Relaxed point defects in SiS2 (P-3m1)

Each is one defect in a periodic cell, named by the atoms that it adds and removes. Nearby atoms may have rearranged, and its site needn't be the most stable one. Unless it was free, the lattice is the bulk crystal's, which may come from another functional.

One S vacancy (S47Si24), relaxed in HSE06+D3(BJ):
71
Lattice="-9.7293 -5.6172 0 9.7293 -5.6172 0 0 0 11.3099" pbc="T T T"
Si -6.491 -5.614 0.021
Si -3.262 -5.592 0.015
Si 0 -5.623 0.021
Si 3.262 -5.592 0.015
Si 6.491 -5.614 0.021
Si -4.833 -2.804 0.015
Si -1.633 -2.838 0.015
Si 1.633 -2.838 0.015
Si 4.833 -2.804 0.015
S -3.203 -9.296 1.296
S 3.203 -9.296 1.296
S -4.841 -6.567 1.309
S -1.659 -6.621 1.296
S 1.659 -6.621 1.296
S 4.841 -6.567 1.309
S -3.243 -3.745 1.339
S 0 -3.717 1.309
S 3.243 -3.745 1.339
S -1.544 -0.935 1.296
S 1.544 -0.935 1.296
S -1.616 -10.295 4.355
S 1.616 -10.295 4.355
S -3.245 -7.488 4.373
S 0 -7.497 4.355
S 3.245 -7.488 4.373
S -4.867 -4.68 4.36
S -1.621 -4.684 4.36
S 1.621 -4.684 4.36
S 4.867 -4.68 4.36
S -3.241 -1.871 4.36
S 0 -1.875 4.373
S 3.241 -1.871 4.36
Si -1.621 -8.426 5.663
Si 1.621 -8.426 5.663
Si -6.487 -5.617 5.658
Si -3.244 -5.617 5.664
Si 0 -5.618 5.658
Si 3.244 -5.617 5.664
Si 6.487 -5.617 5.658
Si -4.865 -2.808 5.664
Si -1.621 -2.809 5.664
Si 1.621 -2.809 5.664
Si 4.865 -2.808 5.664
Si 0 0.001 5.663
S 0 -9.362 6.956
S -4.868 -6.551 6.964
S -1.616 -6.554 6.964
S 1.616 -6.554 6.964
S 4.868 -6.551 6.964
S -8.105 -6.549 6.964
S 8.105 -6.549 6.964
S -6.489 -3.749 6.964
S -3.243 -3.745 6.957
S 0 -3.749 6.964
S 3.243 -3.745 6.957
S 6.489 -3.749 6.964
S -3.318 -7.446 9.926
S 3.318 -7.446 9.926
S 0 -1.959 9.926
S -4.846 -4.651 10.025
S -1.657 -4.679 10.025
S 1.657 -4.679 10.025
S 4.846 -4.651 10.025
S -3.227 -1.903 10.025
S 3.227 -1.903 10.025
S -1.535 -10.248 10.051
S 1.535 -10.248 10.051
S 0 -7.59 10.051
Si -1.803 -8.321 11.176
Si 1.803 -8.321 11.176
Si 0 -0.21 11.176

Al in place of one Si atom (AlS36Si17, charge +1), loosely relaxed in r2SCAN+rVV10:
54
Lattice="9.8436 0 0 4.9218 8.5248 0 0 0 11.7876" pbc="T T T"
Si 3.28 0.106 0.08
Si 1.735 2.781 0.079
Si 9.809 5.66 0.056
S 6.678 1.908 1.21
S 8.109 4.68 1.202
S 4.994 4.817 1.21
S 11.456 4.675 1.342
S 13.041 7.521 1.256
S 9.783 7.575 1.345
S 3.499 2.014 1.356
S 10.316 1.47 1.618
S 6.459 8.186 1.624
S 4.934 0.949 4.601
S 8.221 0.952 4.602
S 3.289 3.801 4.602
S 6.575 3.797 4.597
S 9.854 3.793 4.608
S 4.933 6.647 4.601
S 8.208 6.64 4.606
S 11.49 6.636 4.599
S 1.67 0.967 4.652
Si 0.005 0.004 5.928
Si 3.292 0.005 5.933
Si 6.567 0.001 5.904
Si 1.65 2.85 5.934
Si 4.926 2.844 5.901
Si 8.208 2.843 5.909
Si 3.283 5.689 5.904
Si 6.566 5.688 5.908
Si 9.849 5.687 5.909
S 3.296 1.902 7.234
S 6.559 1.891 7.208
S 9.838 1.895 7.233
S 4.918 4.734 7.207
S 8.203 4.735 7.219
S 11.482 4.738 7.223
S 6.561 7.573 7.232
S 9.844 7.572 7.224
S 13.117 7.573 7.219
S 6.494 3.748 10.195
S 8.132 0.96 10.358
S 4.903 6.559 10.358
S 4.903 0.911 10.475
S 1.727 0.994 10.489
S 3.243 3.787 10.474
S 11.405 6.58 10.458
S 9.851 3.684 10.568
S 8.12 6.687 10.564
Si 8.017 2.871 11.49
Si 6.498 5.505 11.491
Al 14.695 8.481 11.627
Si 4.942 2.852 11.707
Si 13.083 5.678 11.746
Si 11.463 8.483 11.746

Al in place of one Si atom (AlS72Si35, charge -1), relaxed in r2SCAN+rVV10:
108
Lattice="9.8436 -5.6832 -5.8938 0 11.3664 -5.8938 9.8436 5.6832 5.8938" pbc="T T T"
S 9.847 -1.882 -7.216
S 8.205 0.956 -7.216
S 11.489 0.956 -7.216
S 6.564 3.788 -7.21
S 9.847 3.793 -7.214
S 13.13 3.788 -7.21
S 4.932 6.625 -7.215
S 8.21 6.628 -7.214
S 11.484 6.628 -7.214
S 14.762 6.625 -7.215
S 3.295 9.467 -7.215
S 6.574 9.469 -7.215
S 9.847 9.475 -7.21
S 13.12 9.47 -7.215
S 16.399 9.467 -7.215
Si 8.216 -2.857 -5.894
Si 6.567 -0.002 -5.894
Si 9.847 -0.005 -5.902
Si 4.925 2.842 -5.894
Si 8.207 2.84 -5.902
Si 11.487 2.84 -5.902
Si 3.283 5.686 -5.894
Si 6.565 5.685 -5.902
Si 9.847 5.683 -5.901
Si 13.13 5.685 -5.901
Si 1.635 8.54 -5.894
Si 4.921 8.527 -5.902
Si 8.204 8.525 -5.902
Si 11.489 8.525 -5.902
Si 14.773 8.528 -5.902
S 9.847 -3.71 -4.558
S 8.198 -0.93 -4.589
S 11.496 -0.93 -4.59
S 6.564 1.898 -4.585
S 9.847 1.899 -4.587
S 13.13 1.897 -4.586
S 4.927 4.733 -4.585
S 8.207 4.736 -4.587
S 11.488 4.736 -4.587
S 14.767 4.734 -4.586
S 3.296 7.562 -4.589
S 6.57 7.575 -4.587
S 9.847 7.577 -4.587
S 13.124 7.575 -4.587
S 16.399 7.562 -4.59
S 1.713 10.38 -4.559
S 4.945 10.418 -4.589
S 8.21 10.419 -4.586
S 11.485 10.419 -4.586
S 14.75 10.418 -4.59
S 17.982 10.38 -4.56
S 4.944 0.949 -1.305
S 8.209 0.948 -1.309
S 11.484 0.948 -1.309
S 14.749 0.949 -1.305
S 1.712 0.987 -1.335
S 17.982 0.987 -1.335
S 3.295 3.804 -1.304
S 6.57 3.791 -1.308
S 9.847 3.789 -1.307
S 13.123 3.792 -1.308
S 16.398 3.805 -1.305
S 4.927 6.633 -1.309
S 8.206 6.631 -1.307
S 11.487 6.631 -1.307
S 14.767 6.634 -1.309
S 6.564 9.469 -1.309
S 9.847 9.468 -1.308
S 13.13 9.47 -1.309
S 8.198 12.296 -1.305
S 11.496 12.297 -1.305
S 9.847 15.078 -1.335
Al 0.004 0.001 0
Si 3.267 0 0
Si 6.563 0 0
Si 9.847 0 0
Si 13.131 0.001 0
Si 16.427 0.001 -0.001
Si 1.634 2.826 0
Si 4.921 2.839 0.008
Si 8.205 2.842 0.007
Si 11.489 2.842 0.007
Si 14.773 2.84 0.007
Si 3.283 5.681 0
Si 6.564 5.682 0.007
Si 9.847 5.684 0.007
Si 13.129 5.682 0.007
Si 4.925 8.525 0
Si 8.207 8.527 0.007
Si 11.487 8.527 0.007
Si 6.568 11.369 0
Si 9.847 11.372 0.008
Si 8.217 14.223 -0.001
S 3.295 1.9 1.321
S 6.575 1.897 1.321
S 9.847 1.892 1.316
S 13.12 1.898 1.321
S 16.399 1.901 1.321
S 4.932 4.742 1.321
S 8.21 4.738 1.319
S 11.484 4.738 1.319
S 14.762 4.742 1.321
S 6.564 7.579 1.316
S 9.847 7.574 1.319
S 13.13 7.579 1.316
S 8.205 10.411 1.321
S 11.49 10.411 1.322
S 9.848 13.249 1.322

Al in place of one Si atom (AlS72Si35, atomic moments summing to 0.7 μB), relaxed in r2SCAN+rVV10:
108
Lattice="9.8436 -5.6832 -5.8938 0 11.3664 -5.8938 9.8436 5.6832 5.8938" pbc="T T T"
S 9.852 -1.872 -7.215
S 8.211 0.966 -7.209
S 11.493 0.965 -7.211
S 6.569 3.803 -7.206
S 9.851 3.807 -7.21
S 13.134 3.802 -7.212
S 4.934 6.641 -7.214
S 8.212 6.646 -7.213
S 11.491 6.645 -7.216
S 14.771 6.642 -7.22
S 3.297 9.481 -7.228
S 6.575 9.484 -7.217
S 9.853 9.488 -7.217
S 13.132 9.483 -7.222
S 16.414 9.482 -7.232
Si 8.226 -2.841 -5.888
Si 11.481 -2.841 -5.89
Si 6.573 0.011 -5.887
Si 9.853 0.006 -5.896
Si 13.133 0.011 -5.889
Si 4.931 2.848 -5.888
Si 8.211 2.848 -5.893
Si 11.494 2.847 -5.896
Si 3.287 5.684 -5.89
Si 6.568 5.689 -5.891
Si 9.852 5.689 -5.893
Si 13.137 5.688 -5.897
Si 4.926 8.535 -5.911
Si 8.211 8.536 -5.907
Si 11.496 8.535 -5.91
Si 14.783 8.535 -5.915
S 9.853 -3.725 -4.565
S 8.207 -0.928 -4.585
S 11.501 -0.929 -4.587
S 6.571 1.907 -4.578
S 9.854 1.905 -4.585
S 13.135 1.906 -4.581
S 4.933 4.741 -4.579
S 8.212 4.744 -4.582
S 11.495 4.744 -4.585
S 14.773 4.74 -4.585
S 3.299 7.57 -4.593
S 6.573 7.583 -4.588
S 9.854 7.585 -4.588
S 13.135 7.582 -4.593
S 16.409 7.568 -4.597
S 1.715 10.371 -4.567
S 4.939 10.418 -4.594
S 8.213 10.421 -4.585
S 11.496 10.419 -4.587
S 14.77 10.415 -4.594
S 17.986 10.368 -4.568
S 1.72 1.006 -1.355
S 17.989 1.009 -1.356
S 9.857 15.093 -1.356
S 4.946 0.961 -1.312
S 8.215 0.963 -1.317
S 11.493 0.962 -1.319
S 14.761 0.961 -1.317
S 3.298 3.814 -1.302
S 6.572 3.8 -1.307
S 9.854 3.801 -1.307
S 13.134 3.802 -1.305
S 16.408 3.816 -1.302
S 4.933 6.643 -1.311
S 8.212 6.641 -1.308
S 11.496 6.641 -1.306
S 14.773 6.645 -1.307
S 6.571 9.481 -1.315
S 9.854 9.48 -1.31
S 13.136 9.481 -1.311
S 8.205 12.311 -1.317
S 11.502 12.311 -1.313
Si 3.269 0.016 -0.029
Si 6.572 0.016 -0.015
Si 9.854 0.015 -0.016
Si 13.137 0.015 -0.018
Si 16.442 0.019 -0.034
Si 4.926 2.852 0.012
Si 8.211 2.853 0.009
Si 11.497 2.853 0.009
Si 14.782 2.852 0.011
Si 6.57 5.692 0.008
Si 9.854 5.693 0.009
Si 13.138 5.693 0.011
Si 4.93 8.532 0
Si 8.212 8.533 0.005
Si 11.495 8.533 0.008
Si 6.575 11.368 -0.002
Si 9.853 11.373 0.004
Si 8.226 14.226 -0.033
Si 11.485 14.226 -0.025
S 3.294 1.895 1.312
S 6.576 1.898 1.316
S 9.854 1.894 1.312
S 13.132 1.897 1.316
S 16.414 1.895 1.313
S 4.934 4.747 1.321
S 8.215 4.745 1.319
S 11.493 4.745 1.32
S 14.773 4.745 1.324
S 6.569 7.587 1.315
S 9.853 7.584 1.318
S 13.136 7.587 1.32
S 8.212 10.42 1.317
S 11.493 10.42 1.319
S 9.854 13.256 1.308
Al 9.857 5.703 5.846

Cr in place of one Si atom (CrS36Si17, charge +2, atomic moments summing to 1.8 μB), loosely relaxed in r2SCAN+rVV10:
54
Lattice="9.8436 0 0 4.9218 8.5248 0 0 0 11.7876" pbc="T T T"
Si 3.309 0.014 0.033
Si 6.565 0.009 0.028
Si 9.847 5.691 0.019
Cr 9.868 0.095 0.342
S 3.288 1.915 1.325
S 6.55 1.901 1.327
S 4.917 4.722 1.306
S 8.179 4.715 1.291
S 11.483 4.703 1.309
S 9.84 7.58 1.345
S 6.643 7.548 1.39
S 13.045 7.522 1.379
S 9.823 1.929 1.489
S 1.657 0.963 4.535
S 4.939 0.963 4.54
S 8.22 0.961 4.536
S 3.298 3.81 4.545
S 6.578 3.809 4.54
S 9.857 3.811 4.543
S 4.944 6.65 4.543
S 8.222 6.646 4.542
S 11.503 6.645 4.549
Si 8.204 8.516 5.847
Si 1.64 2.837 5.852
Si 4.925 2.837 5.851
Si 8.201 2.836 5.852
Si 3.277 5.661 5.892
Si 6.561 5.66 5.887
Si 9.838 5.659 5.892
Si 4.919 8.517 5.853
Si 11.48 8.516 5.854
S 3.258 1.847 7.177
S 6.548 1.848 7.182
S 9.823 1.849 7.179
S 4.905 4.697 7.192
S 8.186 4.695 7.193
S 11.465 4.694 7.193
S 6.538 7.538 7.183
S 9.82 7.538 7.185
S 13.102 7.539 7.187
S 3.314 3.825 10.433
S 6.555 3.81 10.43
S 4.938 0.962 10.481
S 9.851 3.774 10.499
S 8.213 6.647 10.49
S 11.495 6.645 10.494
S 1.651 0.971 10.566
S 8.23 0.963 10.562
S 4.942 6.678 10.55
Si 1.732 2.897 11.723
Si 8.14 2.882 11.728
Si 4.938 2.865 11.757
Si 3.315 5.703 11.779
Si 6.555 5.675 11.757

Cr in place of one Si atom (CrS36Si17, atomic moments summing to 1.8 μB), relaxed in r2SCAN+rVV10:
54
Lattice="9.8436 0 0 4.9218 8.5248 0 0 0 11.7876" pbc="T T T"
Si 4.931 2.847 0.007
Si 8.194 2.838 0.009
Si 6.559 5.676 0.008
Si 9.846 5.682 -0.001
Cr 0.003 0.001 0.184
S 3.295 1.9 1.319
S 6.552 1.892 1.327
S 4.917 4.726 1.328
S 8.195 4.728 1.302
S 11.493 4.725 1.299
S 13.041 7.529 1.322
S 9.842 7.587 1.298
S 9.85 1.979 1.353
S 6.644 7.539 1.35
S 8.211 0.95 4.566
S 1.647 0.951 4.568
S 4.928 0.951 4.57
S 3.287 3.792 4.57
S 6.569 3.793 4.569
S 9.85 3.795 4.572
S 4.929 6.636 4.565
S 8.211 6.635 4.57
S 11.49 6.633 4.57
Si 0.002 -0.001 5.878
Si 3.284 -0.001 5.88
Si 1.643 2.843 5.88
Si 4.923 2.841 5.88
Si 8.203 2.843 5.879
Si 3.281 5.683 5.878
Si 6.566 5.683 5.878
Si 9.844 5.682 5.882
Si 11.482 8.523 5.879
S 3.276 1.889 7.19
S 6.56 1.889 7.189
S 9.839 1.889 7.187
S 4.919 4.734 7.186
S 8.198 4.731 7.191
S 11.48 4.731 7.19
S 6.557 7.573 7.188
S 9.839 7.572 7.192
S 13.121 7.574 7.187
S 1.672 0.964 10.509
S 4.93 0.958 10.47
S 8.185 0.966 10.517
S 3.293 3.789 10.473
S 6.569 3.791 10.491
S 9.847 3.788 10.483
S 4.931 6.604 10.519
S 8.207 6.631 10.48
S 11.493 6.634 10.472
Si 3.298 0.018 11.781
Si 6.56 0.018 11.775
Si 1.666 2.842 11.784
Si 3.297 5.669 11.777

Cr in place of one Si atom (CrS36Si17, charge -2, atomic moments summing to 3 μB), relaxed in r2SCAN+rVV10:
54
Lattice="9.8436 0 0 4.9218 8.5248 0 0 0 11.7876" pbc="T T T"
Cr 0.003 0.001 0
Si 1.635 2.83 0.004
Si 4.929 2.845 0.029
Si 6.56 5.695 0.001
Si 8.19 8.524 0.004
S 3.286 1.893 1.331
S 6.563 1.892 1.327
S 9.846 1.968 1.324
S 4.924 4.73 1.332
S 8.206 4.733 1.282
S 11.485 4.73 1.288
S 6.628 7.538 1.325
S 13.059 7.534 1.32
S 9.843 7.574 1.287
S 1.65 0.942 4.584
S 4.929 0.939 4.583
S 8.208 0.94 4.585
S 3.286 3.783 4.581
S 6.569 3.782 4.582
S 9.853 3.785 4.587
S 4.927 6.624 4.585
S 8.215 6.623 4.587
S 11.489 6.622 4.588
Si 0.001 0 5.894
Si 3.283 0 5.894
Si 6.563 0 5.894
Si 1.642 2.843 5.894
Si 4.922 2.842 5.889
Si 8.204 2.843 5.894
Si 3.281 5.682 5.894
Si 6.564 5.682 5.894
Si 9.845 5.682 5.899
S 3.278 1.902 7.2
S 6.553 1.902 7.2
S 9.841 1.901 7.204
S 4.915 4.74 7.2
S 8.198 4.743 7.207
S 11.481 4.741 7.207
S 6.559 7.585 7.203
S 9.838 7.585 7.205
S 13.118 7.583 7.203
S 1.714 0.991 10.469
S 4.932 0.952 10.5
S 8.146 0.988 10.462
S 3.29 3.795 10.5
S 6.571 3.793 10.506
S 9.852 3.796 10.455
S 4.929 6.558 10.464
S 8.213 6.634 10.459
S 11.49 6.633 10.455
Si 6.585 0.002 11.783
Si 8.217 2.831 11.786
Si 3.296 5.695 11.784
Si 9.847 5.681 11.758

Cr in place of one Si atom (CrS36Si17, charge -1, atomic moments summing to 2.6 μB), loosely relaxed in r2SCAN+rVV10:
54
Lattice="9.8436 0 0 4.9218 8.5248 0 0 0 11.7876" pbc="T T T"
Cr 0.003 0 0.001
Si 3.269 -0.001 0.007
Si 1.636 2.829 0.007
Si 4.927 2.843 0.033
Si 8.215 2.829 0.003
Si 6.56 5.697 0.002
S 3.285 1.894 1.337
S 6.561 1.893 1.333
S 9.846 1.968 1.329
S 4.922 4.732 1.333
S 8.205 4.734 1.284
S 11.484 4.731 1.291
S 6.629 7.54 1.329
S 13.057 7.536 1.324
S 9.842 7.575 1.291
S 4.929 0.95 4.577
S 1.648 0.952 4.581
S 8.21 0.952 4.581
S 3.286 3.794 4.576
S 6.571 3.794 4.577
S 9.85 3.795 4.583
S 4.929 6.635 4.581
S 8.212 6.633 4.584
S 11.489 6.633 4.584
Si 0.002 0.001 5.891
Si 3.284 0 5.891
Si 6.562 0.001 5.891
Si 1.643 2.843 5.891
Si 4.923 2.842 5.886
Si 8.204 2.843 5.891
Si 3.282 5.681 5.891
Si 6.565 5.681 5.891
Si 9.845 5.682 5.896
S 3.279 1.892 7.199
S 6.557 1.892 7.199
S 9.839 1.89 7.202
S 4.918 4.729 7.199
S 8.197 4.731 7.206
S 11.482 4.731 7.205
S 6.558 7.573 7.201
S 9.839 7.574 7.204
S 13.121 7.573 7.2
S 1.717 0.989 10.469
S 4.932 0.95 10.502
S 8.143 0.987 10.463
S 3.29 3.794 10.504
S 6.569 3.792 10.51
S 9.852 3.793 10.46
S 4.928 6.557 10.464
S 8.214 6.633 10.46
S 11.489 6.632 10.457
Si 6.583 0.002 11.786
Si 3.295 5.697 11.786
Si 9.847 5.682 11.761

Cr in place of one Si atom (CrS36Si17, charge +1, atomic moments summing to 1.1 μB), loosely relaxed in r2SCAN+rVV10:
54
Lattice="9.8436 0 0 4.9218 8.5248 0 0 0 11.7876" pbc="T T T"
Si 8.193 2.856 0.007
Si 6.601 5.644 0.034
Si 13.042 5.638 0.014
Si 9.817 5.66 0.007
S 9.805 1.853 1.214
S 6.519 7.556 1.211
S 13.092 7.553 1.209
S 3.253 1.882 1.276
S 6.542 1.879 1.276
S 4.898 4.746 1.273
S 8.196 4.717 1.333
S 11.447 4.704 1.322
S 9.812 7.563 1.291
S 1.645 0.951 4.616
S 4.927 0.954 4.611
S 8.206 0.951 4.619
S 3.286 3.792 4.611
S 6.566 3.792 4.612
S 9.848 3.789 4.611
S 4.927 6.634 4.621
S 8.205 6.637 4.612
S 11.49 6.636 4.615
Si 0.002 0.002 5.925
Si 3.285 0.003 5.921
Si 6.556 0.002 5.923
Si 1.64 2.842 5.922
Si 4.921 2.844 5.919
Si 8.201 2.844 5.923
Si 3.279 5.677 5.923
Si 6.566 5.68 5.923
Si 9.841 5.68 5.921
S 3.275 1.892 7.231
S 6.556 1.892 7.232
S 9.837 1.889 7.234
S 4.917 4.73 7.231
S 8.198 4.731 7.234
S 11.477 4.731 7.23
S 6.557 7.574 7.234
S 9.837 7.572 7.229
S 13.12 7.572 7.233
S 4.901 6.578 10.295
S 4.908 0.942 10.432
S 1.698 0.992 10.398
S 8.108 0.971 10.366
S 8.199 6.621 10.448
S 11.456 6.611 10.44
S 3.265 3.807 10.453
S 6.569 3.807 10.471
S 9.83 3.801 10.454
Cr 14.707 8.44 11.442
Si 8.179 8.512 11.749
Si 11.435 8.506 11.743
Si 4.902 2.835 11.751
Si 11.439 2.828 11.771

B in place of one Si atom (BS36Si17, charge -1), loosely relaxed in r2SCAN+rVV10:
54
Lattice="9.8436 0 0 4.9218 8.5248 0 0 0 11.7876" pbc="T T T"
Si 9.817 5.676 0.024
Si 8.232 2.828 0.086
Si 6.558 5.725 0.094
Si 11.344 2.794 0.15
Si 8.086 8.44 0.154
S 13.396 7.746 0.941
S 6.527 1.842 1.265
S 4.851 4.744 1.267
S 8.144 4.706 1.314
S 11.512 4.827 1.31
S 9.938 7.565 1.315
S 3.217 1.865 1.354
S 9.772 2.116 1.502
S 6.711 7.418 1.504
S 1.667 0.955 4.586
S 4.947 0.955 4.582
S 8.229 0.957 4.589
S 3.306 3.796 4.581
S 6.587 3.797 4.583
S 9.872 3.813 4.601
S 4.947 6.637 4.588
S 8.243 6.631 4.601
S 11.518 6.642 4.593
Si 0.024 0.005 5.892
Si 3.304 0.003 5.895
Si 6.582 0.006 5.897
Si 1.663 2.847 5.896
Si 4.939 2.844 5.891
Si 8.225 2.85 5.897
Si 3.304 5.684 5.897
Si 6.586 5.685 5.897
Si 9.866 5.688 5.915
S 3.292 1.891 7.205
S 6.571 1.897 7.2
S 9.861 1.896 7.204
S 4.936 4.729 7.201
S 8.212 4.733 7.219
S 11.506 4.734 7.215
S 6.58 7.576 7.204
S 9.86 7.582 7.215
S 13.142 7.579 7.202
S 8.137 0.961 10.322
S 4.89 6.586 10.321
S 11.43 6.611 10.419
S 4.769 0.929 10.504
S 3.184 3.683 10.502
S 6.532 3.78 10.52
S 9.827 3.789 10.522
S 8.182 6.628 10.528
S 1.343 0.782 10.708
B 14.41 8.331 11.105
Si 13.105 5.681 11.69
Si 11.464 8.521 11.693
Si 4.867 2.819 11.782

B in place of one Si atom (BS36Si17, charge +1), loosely relaxed in r2SCAN+rVV10:
54
Lattice="9.8436 0 0 4.9218 8.5248 0 0 0 11.7876" pbc="T T T"
Si 9.884 5.643 0.038
Si 11.396 2.879 0.125
Si 8.116 8.364 0.205
S 13.384 7.761 0.959
S 6.498 1.876 1.194
S 4.88 4.716 1.173
S 11.607 4.846 1.315
S 9.958 7.543 1.332
S 3.163 1.838 1.392
S 6.871 6.998 1.489
S 9.551 2.534 1.571
S 8.533 4.427 1.567
S 1.663 0.966 4.595
S 4.951 0.969 4.597
S 8.233 0.974 4.602
S 3.311 3.809 4.598
S 6.598 3.813 4.599
S 9.887 3.821 4.63
S 4.952 6.653 4.605
S 8.248 6.651 4.623
S 11.521 6.656 4.609
Si 0.026 0.02 5.91
Si 3.306 0.021 5.911
Si 6.587 0.022 5.908
Si 1.672 2.856 5.918
Si 4.944 2.86 5.901
Si 8.229 2.859 5.919
Si 3.309 5.699 5.91
Si 6.588 5.701 5.914
Si 9.877 5.707 5.935
S 3.3 1.905 7.217
S 6.572 1.912 7.214
S 9.867 1.906 7.227
S 4.939 4.743 7.217
S 8.22 4.747 7.228
S 11.514 4.748 7.228
S 6.584 7.594 7.222
S 9.866 7.6 7.223
S 13.142 7.594 7.216
S 4.838 6.662 10.226
S 8.115 0.95 10.269
S 6.503 3.809 10.408
S 11.422 6.597 10.413
S 4.729 0.888 10.498
S 3.16 3.673 10.456
S 9.824 3.774 10.495
S 8.211 6.55 10.526
S 1.293 0.782 10.921
B 14.366 8.363 11.147
Si 8.096 2.8 11.635
Si 6.378 5.764 11.583
Si 13.108 5.683 11.661
Si 11.434 8.508 11.685
Si 4.793 2.772 11.758

B in place of one Si atom (BS72Si35, atomic moments summing to 0.7 μB), relaxed in r2SCAN+rVV10:
108
Lattice="9.8436 -5.6832 -5.8938 0 11.3664 -5.8938 9.8436 5.6832 5.8938" pbc="T T T"
B 9.838 5.324 -11.116
S 9.838 -1.942 -7.277
S 8.198 0.931 -7.209
S 11.479 0.93 -7.209
S 6.561 3.782 -7.194
S 9.839 3.781 -7.188
S 13.117 3.782 -7.194
S 4.918 6.642 -7.189
S 8.199 6.63 -7.19
S 11.478 6.63 -7.19
S 14.759 6.642 -7.189
S 3.262 9.472 -7.151
S 6.557 9.472 -7.188
S 9.838 9.468 -7.19
S 13.119 9.471 -7.188
S 16.416 9.472 -7.152
Si 9.838 -0.053 -5.918
Si 8.203 2.818 -5.881
Si 11.474 2.819 -5.88
Si 3.276 5.702 -5.883
Si 6.56 5.678 -5.879
Si 9.838 5.676 -5.875
Si 13.117 5.679 -5.879
Si 16.401 5.703 -5.883
Si 4.92 8.53 -5.864
Si 8.199 8.522 -5.877
Si 11.477 8.522 -5.877
Si 14.757 8.531 -5.864
Si 6.563 11.369 -5.875
Si 9.838 11.368 -5.876
Si 13.113 11.369 -5.876
Si 1.636 8.561 -5.786
Si 18.04 8.562 -5.785
S 9.839 -4.093 -4.827
S 8.227 -1.048 -4.635
S 11.448 -1.048 -4.633
S 6.566 1.867 -4.58
S 9.839 1.853 -4.579
S 13.111 1.868 -4.58
S 4.921 4.732 -4.574
S 8.2 4.722 -4.567
S 11.477 4.722 -4.567
S 14.756 4.732 -4.575
S 6.563 7.577 -4.562
S 9.838 7.576 -4.562
S 13.114 7.577 -4.562
S 4.899 10.43 -4.568
S 8.197 10.423 -4.562
S 11.48 10.423 -4.562
S 14.778 10.43 -4.568
S 3.291 7.567 -4.537
S 16.385 7.568 -4.537
S 1.656 10.419 -4.426
S 18.021 10.419 -4.427
S 1.887 1.014 -1.488
S 17.791 1.015 -1.489
S 3.312 3.825 -1.352
S 16.364 3.826 -1.354
S 4.957 0.943 -1.326
S 8.207 0.947 -1.304
S 11.468 0.947 -1.304
S 14.717 0.943 -1.327
S 6.57 3.796 -1.321
S 9.838 3.795 -1.313
S 13.106 3.796 -1.321
S 4.921 6.643 -1.318
S 8.199 6.643 -1.319
S 11.477 6.643 -1.319
S 14.754 6.643 -1.318
S 6.566 9.503 -1.316
S 9.838 9.501 -1.313
S 13.111 9.502 -1.316
S 8.227 12.392 -1.274
S 11.45 12.392 -1.274
S 9.839 15.531 -0.978
Si 1.657 2.752 -0.138
Si 18.017 2.752 -0.14
Si 3.259 0.024 -0.014
Si 16.416 0.025 -0.019
Si 4.925 2.846 -0.026
Si 8.2 2.849 0
Si 11.476 2.849 0.001
Si 14.752 2.846 -0.027
Si 3.274 5.665 -0.009
Si 6.556 5.693 -0.008
Si 9.838 5.695 -0.004
Si 13.119 5.692 -0.008
Si 16.402 5.666 -0.01
Si 4.917 8.527 -0.004
Si 8.198 8.54 -0.009
Si 11.478 8.54 -0.009
Si 14.76 8.527 -0.004
Si 9.838 11.391 0.018
S 3.277 1.898 1.28
S 6.556 1.906 1.314
S 9.838 1.907 1.323
S 13.121 1.905 1.314
S 16.399 1.898 1.28
S 4.92 4.728 1.305
S 8.197 4.743 1.311
S 11.478 4.743 1.311
S 14.756 4.728 1.304
S 6.551 7.588 1.301
S 9.838 7.588 1.307
S 13.125 7.588 1.301
S 8.195 10.429 1.314
S 11.482 10.429 1.314
S 9.838 13.257 1.384

P in place of one S atom (PS35Si18, charge +1), loosely relaxed in r2SCAN+rVV10:
54
Lattice="9.8436 0 0 4.9218 8.5248 0 0 0 11.7876" pbc="T T T"
Si 6.595 5.788 0.003
Si 11.54 8.481 0.03
Si 3.295 0.032 0.068
Si 9.72 0.028 0.152
S 11.437 4.584 1.225
S 8.198 4.829 1.212
S 3.363 1.949 1.288
S 4.978 4.687 1.262
S 9.87 7.575 1.324
S 13.081 7.364 1.362
S 6.534 7.638 1.369
S 6.855 1.657 1.527
P 9.076 1.883 1.525
S 1.63 0.95 4.597
S 4.917 0.938 4.601
S 8.199 0.922 4.621
S 3.28 3.785 4.596
S 6.566 3.78 4.591
S 9.837 3.791 4.603
S 4.923 6.624 4.595
S 8.201 6.628 4.595
S 11.476 6.622 4.599
Si 4.916 2.83 5.901
Si 8.194 2.833 5.909
Si 11.473 2.835 5.905
Si 6.558 5.676 5.898
Si 9.834 5.676 5.908
Si 13.118 5.676 5.901
Si 4.914 8.51 5.916
Si 8.193 8.515 5.905
Si 11.472 8.508 5.918
S 3.266 1.88 7.215
S 6.548 1.881 7.216
S 9.827 1.883 7.219
S 4.916 4.723 7.205
S 8.186 4.728 7.215
S 11.476 4.723 7.212
S 6.549 7.568 7.216
S 9.828 7.564 7.221
S 13.113 7.551 7.221
S 3.444 3.86 10.309
S 9.948 3.883 10.317
S 8.19 0.886 10.411
S 6.639 3.802 10.427
S 8.211 6.75 10.448
S 4.985 0.981 10.526
S 11.517 6.647 10.458
S 4.971 6.713 10.497
S 1.574 1.052 10.603
Si 8.36 2.938 11.487
Si 1.875 2.994 11.528
Si 4.989 2.886 11.702
Si 3.341 5.681 11.73
Si 9.841 5.744 11.741
